Relaxed point defects in CsRbIn2Te4 (P4/nbm)

Each is one defect in a periodic cell, named by the atoms that it adds and removes. Nearby atoms may have rearranged, and its site needn't be the most stable one. Unless it was free, the lattice is the bulk crystal's, which may come from another functional.

Rb in place of one Te atom (Cs6In12Rb7Te23, charge -1), relaxed in r2SCAN+rVV10:
48
Lattice="0 8.9722 7.44 8.9722 0 7.44 8.9722 8.9722 -7.44" pbc="T T T"
Cs 8.956 8.981 -7.37
In 13.454 8.961 -3.683
Rb 8.949 9.062 -3.725
Te 7.425 5.974 -1.883
Te 11.924 7.418 -1.891
Te 10.491 11.853 -1.769
Cs 4.405 4.387 -0.062
In 8.96 13.443 -0.055
Cs 8.97 8.917 0.003
In 4.593 9.045 -0.05
In 13.394 8.905 0.054
Cs 13.465 13.438 0.058
Te 7.446 2.939 1.835
Te 2.981 1.521 1.897
Te 10.437 5.958 1.872
Rb 2.405 6.891 1.856
Te 5.971 7.41 1.867
Te 14.943 7.409 1.914
Te 11.925 10.468 1.932
Te 7.441 11.903 1.88
Te 16.449 11.954 1.894
Te 10.452 14.951 1.91
In 0.231 4.759 3.59
Rb 8.957 8.913 3.668
In 4.557 9.032 3.74
In 13.487 8.978 3.731
In 8.939 13.428 3.703
Rb 13.569 13.436 3.716
Rb 4.54 4.27 3.826
In 8.929 4.457 3.782
Te 10.46 2.837 5.429
Te 7.3 6.034 5.384
Te 2.985 7.465 5.519
Te 15.019 10.529 5.542
Te 10.451 11.901 5.548
Te 11.96 7.457 5.608
Te 6.006 10.524 5.572
Te 5.946 1.47 5.652
Te 16.343 15.009 5.713
Cs 8.871 8.897 7.386
In 4.474 8.98 7.448
In 8.954 13.434 7.425
Cs 13.401 13.435 7.433
In 9.153 4.735 7.56
Te 5.978 7.453 9.311
Te 11.93 10.448 9.293
Rb 13.385 13.436 11.119
Rb 8.751 9.013 11.262

Rb in place of one Te atom (Cs6In12Rb7Te23, charge -3), relaxed in r2SCAN+rVV10:
48
Lattice="0 8.9722 7.44 8.9722 0 7.44 8.9722 8.9722 -7.44" pbc="T T T"
Cs 8.976 8.987 -7.364
In 13.45 8.975 -3.699
Rb 8.937 9.073 -3.746
Te 7.447 5.946 -1.966
Te 11.911 7.424 -1.907
Te 10.48 11.871 -1.824
In 8.969 13.462 -0.087
Cs 4.418 4.467 -0.019
Cs 8.938 8.884 -0.017
In 13.387 8.895 0.047
Cs 13.47 13.413 0.063
Te 5.983 7.374 1.742
Te 7.427 11.892 1.794
Te 2.985 1.525 1.914
Te 7.462 2.927 1.861
Te 10.423 5.963 1.875
Te 14.932 7.384 1.894
Te 11.892 10.426 1.926
Te 16.505 11.989 1.857
Te 10.466 14.935 1.874
Rb 2.487 7.063 2.092
Rb 8.779 8.908 3.699
In 13.459 8.924 3.738
Rb 4.441 13.261 3.666
In 8.975 13.365 3.66
Rb 13.568 13.398 3.716
Rb 4.6 4.354 3.818
In 8.961 4.393 3.793
In 4.454 9.392 3.802
Te 10.552 2.786 5.442
Te 7.381 5.935 5.5
Te 14.985 10.497 5.522
Te 10.434 11.849 5.527
Te 11.942 7.398 5.557
Te 5.94 1.472 5.658
Te 2.927 7.348 5.715
Te 16.303 15.028 5.712
Te 6.22 10.656 5.948
Cs 8.88 8.745 7.405
In 4.5 8.976 7.406
In 13.492 9.048 7.421
In 8.941 13.412 7.408
Cs 13.386 13.467 7.393
In 9.34 4.72 7.574
Te 11.633 10.612 8.865
Te 5.959 7.422 9.366
In 9.185 4.836 11.01
Rb 8.807 9.041 11.257

Rb in place of one Te atom (Cs6In12Rb7Te23, charge +2, atomic moments summing to 0.6 μB), loosely relaxed in r2SCAN+rVV10:
48
Lattice="0 8.9722 7.44 8.9722 0 7.44 8.9722 8.9722 -7.44" pbc="T T T"
Rb 9.057 8.905 -3.735
Te 7.526 6.081 -1.895
Te 12.05 7.545 -1.884
Te 10.533 11.972 -1.891
Cs 4.605 4.548 -0.052
In 9.105 4.618 -0.042
Cs 9.015 9.006 -0.017
In 9.093 13.562 0.041
In 4.458 8.934 0.096
In 13.489 9.008 0.069
Te 3.045 1.611 1.843
Te 10.623 6.158 1.826
Te 7.529 12.005 1.831
Te 7.62 3.116 1.85
Te 6.03 7.452 1.908
Te 15.024 7.492 1.893
Te 11.984 10.556 1.896
Te 16.289 11.779 1.872
Te 10.535 15.043 1.935
In 9.155 4.665 3.654
In 4.556 9.048 3.705
In 13.48 8.996 3.68
Rb 9.013 9.054 3.672
Rb 4.555 13.507 3.672
In 8.989 13.483 3.727
Rb 13.402 13.542 3.709
Rb 4.745 4.464 3.755
In 16.893 12.395 4.558
Te 10.567 3.042 5.539
Te 7.502 6.083 5.501
Te 3.037 7.505 5.493
Te 6.051 10.575 5.521
Te 10.548 12 5.535
Te 6.041 1.568 5.597
Te 11.987 7.499 5.558
Te 14.947 10.475 5.622
Te 16.488 15.01 5.551
In 8.05 3.582 6.688
Cs 4.413 4.587 7.447
In 4.55 9.051 7.38
Cs 9.007 9.092 7.374
Cs 13.495 13.505 7.427
Cs 0.103 8.89 7.455
Te 6.075 7.518 9.263
Te 11.938 10.512 9.337
Rb 9.872 5.423 9.718
In 4.531 9.011 11.094
Rb 8.938 9.228 11.193

Rb in place of one Te atom (Cs6In12Rb7Te23, charge -2, atomic moments summing to 0.6 μB), relaxed in r2SCAN+rVV10:
48
Lattice="0 8.9722 7.44 8.9722 0 7.44 8.9722 8.9722 -7.44" pbc="T T T"
Cs 8.972 8.982 -7.374
In 13.447 8.976 -3.689
Rb 8.94 9.077 -3.735
Te 7.451 5.966 -1.921
Te 11.916 7.422 -1.9
Te 10.477 11.876 -1.808
In 8.955 13.452 -0.071
Cs 4.426 4.439 -0.035
Cs 8.956 8.907 -0.009
In 4.56 9.051 -0.026
In 13.391 8.898 0.05
Cs 13.457 13.435 0.053
Te 7.449 2.933 1.841
Te 5.974 7.399 1.829
Te 7.435 11.894 1.846
Te 2.981 1.537 1.906
Te 10.435 5.963 1.877
Te 14.936 7.396 1.905
Te 11.911 10.444 1.931
Te 16.473 11.966 1.865
Te 10.462 14.934 1.891
Rb 2.444 6.956 1.96
Rb 8.886 8.899 3.689
In 13.476 8.95 3.739
In 8.962 13.39 3.687
Rb 13.571 13.42 3.709
Rb 4.586 4.32 3.822
In 8.956 4.415 3.786
In 4.497 9.18 3.764
Te 10.521 2.796 5.422
Te 7.367 5.973 5.456
Te 15.001 10.517 5.538
Te 10.448 11.865 5.544
Te 2.936 7.408 5.587
Te 11.953 7.433 5.593
Te 5.941 1.473 5.66
Te 6.096 10.593 5.71
Te 16.303 15.021 5.726
Cs 8.875 8.838 7.396
In 4.468 8.985 7.417
In 8.956 13.422 7.42
Cs 13.385 13.445 7.422
In 9.274 4.701 7.563
Te 11.789 10.531 9.119
Te 5.956 7.446 9.332
In 9.167 4.812 11.015
Rb 13.405 13.374 11.116
Rb 8.767 9.007 11.266

Rb in place of one In atom (Cs6In11Rb7Te24, charge -2), relaxed in r2SCAN+rVV10:
48
Lattice="0 8.9722 7.44 8.9722 0 7.44 8.9722 8.9722 -7.44" pbc="T T T"
Rb 8.979 8.97 -3.68
Te 7.43 5.995 -1.894
Te 11.961 7.464 -1.87
Te 10.502 11.944 -1.799
Cs 4.329 4.516 -0.019
Cs 8.946 8.958 0.003
In 13.458 8.985 0.012
In 8.99 13.475 0.015
Te 7.441 2.938 1.785
Te 10.464 5.994 1.79
Te 5.952 7.442 1.809
Te 2.992 1.548 1.936
Te 14.978 7.458 1.85
Te 11.955 10.513 1.868
Te 7.47 11.948 1.883
Te 10.486 14.999 1.908
Te 16.248 11.773 2.3
Te 1.707 6.206 2.353
In 4.499 0.01 3.739
Rb 4.514 4.442 3.721
In 8.952 4.469 3.722
In 4.462 8.947 3.692
Rb 8.959 8.987 3.663
In 13.491 8.998 3.703
In 8.968 13.465 3.726
Rb 13.452 13.474 3.768
Te 10.686 2.772 5.098
Te 7.275 6.19 5.137
Te 11.934 7.435 5.448
Te 5.986 10.489 5.544
Te 10.458 11.898 5.534
Te 5.991 1.53 5.589
Te 3.005 7.485 5.63
Te 14.943 10.476 5.583
Te 16.44 15.011 5.659
Cs 9.016 0.132 7.45
Cs 4.601 4.528 7.444
Rb 9.032 4.491 7.442
Cs 8.996 8.81 7.429
In 13.416 8.95 7.402
In 8.951 13.433 7.42
Cs 13.436 13.426 7.435
In 4.498 8.995 7.46
Te 11.936 10.46 9.263
Te 6.011 7.468 9.364
Rb 13.486 13.463 11.104
In 8.966 4.499 11.167
Rb 8.905 8.992 11.157

Rb in place of one In atom (Cs6In11Rb7Te24, charge -1, atomic moments summing to 0.6 μB), relaxed in r2SCAN+rVV10:
48
Lattice="0 8.9722 7.44 8.9722 0 7.44 8.9722 8.9722 -7.44" pbc="T T T"
Rb 9.03 8.925 -3.681
In 13.472 8.979 -3.695
In 8.98 13.486 -3.683
Te 7.436 6.001 -1.901
Te 11.979 7.465 -1.855
Te 10.489 11.932 -1.79
Cs 4.335 4.528 0.005
Cs 8.97 8.952 0.014
In 13.484 8.979 0.017
In 8.982 13.479 0.02
Te 7.444 2.938 1.747
Te 10.505 6.006 1.756
Te 14.997 7.429 1.845
Te 2.981 1.53 1.938
Te 11.994 10.497 1.891
Te 7.478 11.939 1.885
Te 10.49 14.999 1.9
Te 6.035 7.449 1.994
Te 16.213 11.743 2.412
In 9.017 4.428 3.602
Rb 4.404 4.39 3.72
In 13.509 8.94 3.705
Rb 9.053 9.08 3.662
Rb 4.522 13.46 3.678
In 8.975 13.467 3.719
In 4.443 9.005 3.76
Rb 13.428 13.511 3.78
Te 7.231 6.243 4.858
Te 10.646 2.826 5.157
Te 11.947 7.435 5.496
Te 15.023 10.437 5.541
Te 10.488 11.914 5.528
Te 6.001 1.544 5.587
Te 2.995 7.479 5.635
Te 5.986 10.512 5.589
Te 16.437 15.018 5.66
Rb 8.711 4.527 7.387
Cs 8.995 8.837 7.413
In 13.454 8.958 7.419
In 8.968 13.445 7.388
Cs 13.469 13.394 7.424
Cs 9.009 0.132 7.46
Cs 4.548 4.523 7.457
In 4.49 8.99 7.475
Te 11.948 10.448 9.288
Te 6.007 7.451 9.353
Te 10.615 6.164 9.696
Rb 8.914 8.982 11.168

In in place of one Te atom (Cs6In13Rb6Te23, charge +1), relaxed in r2SCAN+rVV10:
48
Lattice="0 8.9722 7.44 8.9722 0 7.44 8.9722 8.9722 -7.44" pbc="T T T"
Rb 8.95 9.045 -3.68
In 9.079 13.617 -3.301
Te 7.427 6.028 -1.891
Te 11.958 7.463 -1.892
Te 10.505 11.897 -1.676
Cs 4.449 4.459 -0.091
Cs 8.916 8.927 0.029
In 13.435 8.954 0.018
Cs 0.042 0.086 0.066
In 8.973 13.459 0.177
Te 7.44 2.943 1.749
Te 10.487 6.013 1.781
Te 3.011 1.563 1.91
Te 5.882 7.364 1.868
Te 14.992 7.475 1.872
Te 11.986 10.52 1.889
Te 16.822 12.324 1.865
Te 7.437 11.907 1.954
Te 10.494 14.995 1.984
In 8.953 4.474 3.53
In 4.516 0.022 3.749
In 4.448 8.926 3.727
Rb 8.992 8.983 3.659
In 13.456 8.955 3.719
Rb 4.524 4.37 3.77
Rb 13.54 13.446 3.762
In 8.954 13.452 3.763
Te 10.51 2.908 5.318
Te 7.413 6.043 5.33
Te 11.913 7.413 5.512
Te 5.971 10.474 5.521
Te 10.493 11.899 5.533
Te 5.993 1.529 5.619
Te 2.969 7.439 5.611
Te 14.935 10.455 5.597
Te 16.381 15.038 5.811
In 9.092 4.598 7.003
Cs 8.948 8.947 7.347
In 13.398 8.912 7.415
In 4.503 8.998 7.448
In 8.975 13.457 7.355
Cs 4.563 4.519 7.504
Cs 13.4 13.385 7.464
In 10.209 5.755 9.289
Te 6.028 7.475 9.33
Te 11.863 10.376 9.319
Rb 13.473 13.481 11.101
Rb 8.847 8.999 11.213

In in place of one Te atom (Cs6In13Rb6Te23, charge +3), relaxed in r2SCAN+rVV10:
48
Lattice="0 8.9722 7.44 8.9722 0 7.44 8.9722 8.9722 -7.44" pbc="T T T"
Rb 4.572 4.589 -3.739
Rb 9.035 8.879 -3.71
Te 10.428 12.02 -1.989
Te 7.498 6.082 -1.878
Te 12.064 7.627 -1.867
Cs 4.517 4.613 -0.03
In 9.043 4.58 -0.031
Cs 9.016 9.035 -0.024
In 4.475 9.039 0.117
In 13.518 9.067 0.074
In 9.005 13.629 0.055
Te 7.567 3.038 1.843
Te 10.56 6.139 1.839
Te 7.519 12.01 1.82
Te 3.044 1.593 1.865
Te 6.048 7.54 1.875
Te 15.037 7.515 1.866
Te 11.979 10.607 1.864
Te 16.385 11.787 1.863
Te 10.509 15.046 1.926
In 1.321 4.22 2.321
In 9.083 4.608 3.607
In 13.499 9.049 3.618
In 4.566 0.076 3.695
Rb 4.72 4.562 3.712
In 4.587 9.106 3.719
Rb 9.034 9.09 3.688
In 8.966 13.484 3.745
Rb 13.298 13.592 3.72
In 16.808 12.59 4.552
Te 10.516 2.977 5.506
Te 7.472 6.084 5.493
Te 3.062 7.528 5.478
Te 14.986 10.585 5.505
Te 6.1 1.633 5.647
Te 12.08 7.613 5.56
Te 6.078 10.599 5.577
Te 10.508 11.982 5.552
Te 16.374 15.094 5.582
In 8.133 3.712 6.716
Cs 4.385 4.622 7.428
Cs 0.146 8.89 7.429
In 4.575 9.021 7.357
Cs 9.069 8.953 7.448
Cs 13.42 13.531 7.448
Te 6.028 7.537 9.301
Te 11.97 10.599 9.361
Rb 8.999 9.02 11.127

In in place of one Te atom (Cs6In13Rb6Te23, charge -1), relaxed in r2SCAN+rVV10:
48
Lattice="0 8.9722 7.44 8.9722 0 7.44 8.9722 8.9722 -7.44" pbc="T T T"
In 13.436 8.976 -3.695
Rb 8.912 9.108 -3.729
Te 10.383 12.082 -1.95
Te 7.464 6.01 -1.896
Te 11.919 7.431 -1.89
Cs 4.545 4.423 -0.073
Cs 9.018 9.035 -0.05
In 4.507 8.836 -0.018
In 13.429 8.907 0.026
Cs 13.44 13.434 0.027
In 8.933 13.522 -0.037
Cs 17.922 9.07 0.065
Te 7.497 2.917 1.832
Te 6.096 7.394 1.828
Te 2.981 1.56 1.905
Te 10.454 5.986 1.858
Te 14.935 7.384 1.892
Te 11.954 10.472 1.9
Te 7.473 11.938 1.868
Te 16.503 12.077 1.88
Te 10.466 15.002 1.894
In 1.999 6.167 1.96
In 8.957 4.461 3.739
In 4.529 8.82 3.7
In 13.448 8.914 3.723
Rb 8.981 8.965 3.682
Rb 4.446 13.33 3.679
Rb 13.512 13.403 3.735
In 8.967 13.463 3.697
Rb 4.616 4.391 3.77
Te 10.453 2.934 5.516
Te 7.389 6.019 5.451
Te 11.944 7.366 5.537
Te 5.986 10.423 5.519
Te 10.442 11.896 5.537
Te 5.951 1.487 5.616
Te 2.97 7.427 5.582
Te 14.919 10.443 5.585
Te 16.228 15.069 5.758
Cs 8.939 8.863 7.417
In 4.457 8.979 7.447
In 8.964 13.449 7.416
In 9.135 4.783 7.499
Cs 13.364 13.356 7.466
Te 5.955 7.453 9.334
Te 11.915 10.299 9.303
In 8.902 4.988 11.075
Rb 8.882 8.997 11.257

In in place of one Te atom (Cs6In13Rb6Te23, charge -3), relaxed in r2SCAN+rVV10:
48
Lattice="0 8.9722 7.44 8.9722 0 7.44 8.9722 8.9722 -7.44" pbc="T T T"
Rb 9.017 9.083 -3.729
Te 7.486 6.025 -1.87
Te 11.975 7.442 -1.88
Te 10.496 11.847 -1.701
Cs 4.599 4.342 -0.099
In 4.502 8.905 -0.06
In 9.033 4.549 0.019
In 13.453 8.943 0.014
Cs 8.997 8.955 0.02
In 8.984 13.448 0.019
Te 6.027 7.42 1.769
Te 7.536 3.037 1.867
Te 10.499 6.043 1.921
Te 14.996 7.418 1.874
Te 11.972 10.491 1.902
Te 7.458 11.946 1.921
Te 16.34 11.851 1.876
Te 3.017 1.591 2.009
In 2.019 5.965 1.986
Te 10.508 14.98 1.954
In 0.133 4.501 3.642
In 4.452 8.872 3.651
In 13.483 8.94 3.707
Rb 8.929 9.053 3.692
Rb 13.575 13.437 3.746
In 8.975 13.456 3.737
Rb 4.573 4.272 3.763
In 8.877 4.642 3.84
Te 2.537 7.178 4.74
Te 7.136 6.248 5.299
Te 11.939 7.404 5.512
Te 5.871 10.403 5.484
Te 14.985 10.464 5.553
Te 10.489 11.941 5.585
Te 5.988 1.509 5.651
Te 16.449 14.955 5.673
Te 10.287 3.227 5.752
Cs 4.459 4.635 7.413
In 4.291 8.498 7.427
Cs 8.891 8.944 7.412
Cs 0.167 8.984 7.424
Cs 13.467 13.456 7.436
In 8.662 5.062 7.726
Te 11.946 10.462 9.197
Te 6.308 7.338 9.59
In 4.583 8.951 11.107
Rb 8.903 9.324 11.215
Rb 13.358 13.325 11.169

In in place of one Te atom (Cs6In13Rb6Te23, charge +2, atomic moments summing to 0.6 μB), relaxed in r2SCAN+rVV10:
48
Lattice="0 8.9722 7.44 8.9722 0 7.44 8.9722 8.9722 -7.44" pbc="T T T"
Rb 4.564 4.57 -3.756
Rb 9.014 8.946 -3.705
Te 7.491 6.088 -1.891
Te 10.475 12.034 -1.907
Te 12.034 7.583 -1.848
In 9.048 4.582 -0.06
Cs 4.497 4.596 -0.031
Cs 9.012 9.04 -0.004
In 4.461 8.967 0.097
In 13.519 9.058 0.058
In 9.055 13.658 0.082
Te 7.571 3.035 1.793
Te 10.577 6.151 1.784
Te 7.537 12.037 1.836
Te 3.023 1.588 1.867
Te 6.045 7.501 1.897
Te 15.035 7.531 1.882
Te 12.006 10.608 1.874
Te 16.493 11.979 1.894
Te 10.538 15.1 1.953
In 1.313 4.281 2.383
In 9.1 4.615 3.555
In 4.537 0.049 3.702
Rb 4.699 4.512 3.702
In 4.554 9.063 3.719
Rb 9.037 9.094 3.67
In 13.506 9.051 3.661
In 8.994 13.513 3.742
Rb 13.367 13.573 3.733
In 16.799 12.58 4.646
Te 7.451 6.115 5.345
Te 10.554 2.999 5.411
Te 3.029 7.509 5.509
Te 12.026 7.558 5.523
Te 10.52 11.976 5.536
Te 6.073 1.607 5.583
Te 14.962 10.523 5.617
Te 6.045 10.577 5.567
Te 16.379 15.125 5.69
In 8.125 3.722 6.629
Cs 4.449 4.617 7.427
Cs 9.039 8.92 7.418
Cs 0.126 8.977 7.445
In 4.546 9.016 7.374
Cs 13.44 13.5 7.465
Te 6.013 7.52 9.293
Te 11.944 10.531 9.341
Rb 8.981 9.017 11.134

In in place of one Te atom (Cs6In13Rb6Te23, charge -2, atomic moments summing to 0.4 μB), loosely relaxed in r2SCAN+rVV10:
48
Lattice="0 8.9722 7.44 8.9722 0 7.44 8.9722 8.9722 -7.44" pbc="T T T"
Rb 8.909 9.106 -3.745
Te 7.455 6.001 -1.883
Te 11.928 7.429 -1.907
Te 10.454 11.91 -1.818
Cs 4.443 4.454 -0.015
In 4.446 8.911 0.02
In 13.423 8.931 0.011
Cs 8.982 8.953 0.009
Cs 13.465 13.44 0
In 8.96 13.459 -0.037
Te 7.455 2.938 1.839
Te 16.458 11.98 1.847
Te 2.96 1.522 1.889
Te 10.446 5.97 1.871
Te 6.043 7.445 1.853
Te 14.957 7.404 1.861
Te 11.953 10.467 1.911
Te 7.46 11.929 1.887
Te 10.467 14.981 1.899
Rb 4.53 4.408 3.748
In 4.457 8.921 3.677
Rb 8.933 8.94 3.699
In 13.466 8.915 3.726
Rb 13.587 13.405 3.713
In 8.961 13.455 3.706
In 13.447 17.924 3.701
In 8.93 4.457 3.766
Te 10.473 2.917 5.479
Te 7.38 6.02 5.46
Te 2.935 7.413 5.505
Te 5.943 10.438 5.543
Te 10.462 11.913 5.541
Te 5.943 1.485 5.583
Te 11.929 7.401 5.56
Te 14.925 10.446 5.605
Te 16.347 15.022 5.708
In 4.424 8.917 7.436
Cs 8.961 8.911 7.428
In 8.956 13.434 7.429
Cs 13.408 13.424 7.435
Cs 8.966 0.041 7.47
In 9.202 4.762 7.584
Te 5.984 7.42 9.311
Te 11.956 10.514 9.3
In 10.884 6.403 9.422
In 9.113 4.771 11.03
Rb 13.425 13.398 11.148
Rb 8.899 9.003 11.188

In in place of one Cs atom (Cs5In13Rb6Te24, charge +2), relaxed in r2SCAN+rVV10:
48
Lattice="0 8.9722 7.44 8.9722 0 7.44 8.9722 8.9722 -7.44" pbc="T T T"
Rb 8.989 9.08 -3.825
Te 7.354 6.152 -1.94
Te 11.927 7.473 -1.915
Te 10.627 11.866 -1.92
In 8.94 4.619 -0.097
In 8.9 13.176 -0.15
Cs 4.484 4.489 -0.026
Cs 8.944 8.949 -0.031
In 13.162 8.921 0.11
In 4.515 9.004 0.05
Te 10.005 15.354 1.405
Te 7.536 3.039 1.794
Te 10.46 6.083 1.835
Te 7.403 11.933 1.835
Te 6.022 7.477 1.882
Te 11.851 10.638 1.888
Te 16.536 11.905 1.86
Te 14.687 7.38 1.992
Te 3.207 1.536 2.13
In 0.269 4.364 3.559
In 8.769 13.692 3.571
In 9.039 4.483 3.688
Rb 4.614 4.626 3.691
Rb 8.925 8.996 3.727
Rb 13.431 13.513 3.653
In 4.517 8.959 3.786
In 13.347 9.267 3.841
Rb 4.409 13.354 3.773
Te 10.382 12.161 5.307
Te 16.363 14.753 5.439
Te 7.532 6.018 5.539
Te 11.993 7.536 5.535
Te 10.462 2.901 5.551
Te 6.014 10.506 5.61
Te 14.986 10.613 5.609
Te 2.999 7.519 5.68
Te 6.397 1.076 6.055
Cs 4.586 4.528 7.406
In 9.024 4.473 7.38
Cs 9.046 9.044 7.428
Cs 13.303 13.398 7.421
In 16.693 16.724 7.447
In 4.549 9.015 7.538
Te 10.544 6.047 9.256
Te 6.122 7.421 9.351
Te 11.961 10.468 9.371
Rb 9.119 8.933 11.242
In 4.734 8.884 11.276

In in place of one Cs atom (Cs5In13Rb6Te24, charge +1, atomic moments summing to 0.6 μB), relaxed in r2SCAN+rVV10:
48
Lattice="0 8.9722 7.44 8.9722 0 7.44 8.9722 8.9722 -7.44" pbc="T T T"
Rb 8.995 9.014 -3.807
Te 7.416 6.063 -1.918
Te 11.93 7.461 -1.914
Te 10.524 11.899 -1.919
In 8.956 4.54 -0.056
In 8.938 13.31 -0.068
Cs 4.467 4.495 -0.012
Cs 8.946 8.943 -0.033
In 4.499 9.004 0.029
In 13.301 8.962 0.019
Te 10.278 15.119 1.668
Te 7.503 3.006 1.838
Te 16.487 11.865 1.829
Te 10.47 6.039 1.85
Te 5.977 7.465 1.898
Te 14.887 7.454 1.869
Te 11.909 10.555 1.88
Te 7.426 11.922 1.85
Te 3.043 1.523 1.989
In 0.072 4.42 3.633
In 8.884 13.547 3.647
Rb 4.549 4.519 3.723
In 9.011 4.489 3.71
Rb 8.93 8.982 3.722
Rb 4.461 13.408 3.75
Rb 13.435 13.496 3.681
In 4.46 8.957 3.774
In 13.443 9.118 3.761
Te 10.432 12.017 5.444
Te 10.466 2.921 5.548
Te 11.993 7.509 5.529
Te 16.416 14.916 5.533
Te 7.497 6.012 5.557
Te 5.978 10.481 5.601
Te 14.982 10.564 5.586
Te 2.916 7.504 5.654
Te 6.172 1.34 5.767
Cs 4.516 4.523 7.415
In 8.998 4.453 7.4
Cs 9.01 8.995 7.447
Cs 13.365 13.444 7.427
In 17.157 17.195 7.414
In 4.477 8.992 7.5
Te 10.476 6.01 9.298
Te 6.051 7.452 9.334
Te 11.952 10.495 9.35
In 4.588 8.954 11.199
Rb 9.042 8.994 11.211

In in place of one Rb atom (Cs6In13Rb5Te24, charge +2), relaxed in r2SCAN+rVV10:
48
Lattice="0 8.9722 7.44 8.9722 0 7.44 8.9722 8.9722 -7.44" pbc="T T T"
In 7.706 7.71 -3.695
In 8.967 13.543 -3.627
Te 12.027 7.554 -1.847
Te 7.389 5.695 -1.733
Te 10.429 12.126 -1.662
In 4.66 8.747 -0.105
Cs 9.084 8.917 -0.072
In 13.354 9.323 -0.136
Cs 4.379 4.438 0.066
Cs 17.926 9.134 0.126
In 8.862 13.67 0.098
Te 14.709 7.392 1.746
Te 6.097 7.34 1.848
Te 7.454 11.899 1.839
Te 2.958 1.545 1.917
Te 7.536 2.993 1.878
Te 10.598 6.001 1.918
Te 11.887 10.685 1.887
Te 16.439 12.029 1.966
Te 10.041 15.321 2.339
In 13.163 8.911 3.599
In 4.529 0.097 3.703
Rb 4.43 4.541 3.742
Rb 8.928 8.922 3.688
In 4.598 8.95 3.663
Rb 4.408 13.282 3.717
Rb 13.533 13.643 3.691
In 8.972 4.539 3.777
In 8.904 13.156 3.822
Te 15.296 10.012 5.16
Te 6.034 1.694 5.529
Te 11.932 7.36 5.526
Te 3.005 7.586 5.542
Te 6.051 10.524 5.519
Te 10.63 11.825 5.539
Te 10.425 3.008 5.62
Te 7.454 6.067 5.569
Te 16.408 15.142 5.62
Cs 13.551 13.359 7.307
In 4.5 9.085 7.442
In 8.932 4.563 7.502
Cs 4.482 4.694 7.471
Cs 9.002 8.951 7.453
In 9.281 13.282 7.58
Te 12.141 10.386 9.106
Te 6.028 7.558 9.312
Te 10.457 6.06 9.381
Rb 9.038 9.052 11.193

In in place of one Rb atom (Cs6In13Rb5Te24, charge +1, atomic moments summing to 0.6 μB), relaxed in r2SCAN+rVV10:
48
Lattice="0 8.9722 7.44 8.9722 0 7.44 8.9722 8.9722 -7.44" pbc="T T T"
In 8.169 8.162 -3.715
In 8.943 13.461 -3.667
Te 7.438 5.882 -1.858
Te 11.955 7.498 -1.89
Te 10.453 11.994 -1.799
Cs 9.016 8.949 -0.051
In 13.405 9.103 -0.067
Cs 4.431 4.494 0.029
In 4.533 8.894 -0.034
In 8.942 13.529 0.025
Cs 0.039 0.079 0.072
Te 7.453 11.905 1.844
Te 2.974 1.563 1.909
Te 7.498 3.002 1.868
Te 10.533 6.008 1.906
Te 6.024 7.418 1.86
Te 14.877 7.437 1.856
Te 11.916 10.559 1.88
Te 16.423 11.932 1.934
Te 10.308 15.101 2.062
In 4.49 0.064 3.718
Rb 4.46 4.521 3.748
Rb 8.929 8.938 3.696
In 13.307 8.95 3.69
In 4.533 8.983 3.695
In 8.948 13.291 3.738
Rb 4.448 13.366 3.726
Rb 13.512 13.53 3.72
In 8.967 4.515 3.76
Te 15.071 10.315 5.419
Te 6.018 10.528 5.542
Te 6.002 1.596 5.573
Te 10.443 2.977 5.59
Te 7.441 6.016 5.585
Te 11.925 7.406 5.552
Te 3.006 7.54 5.564
Te 10.541 11.887 5.556
Te 16.428 15.048 5.602
Cs 13.488 13.424 7.378
In 8.93 4.491 7.487
Cs 4.444 4.594 7.469
Cs 8.979 8.946 7.459
In 4.498 9.057 7.459
In 9.113 13.399 7.499
Te 12.006 10.464 9.24
Te 5.998 7.512 9.328
Te 10.436 6.005 9.366
Rb 8.981 9.007 11.199
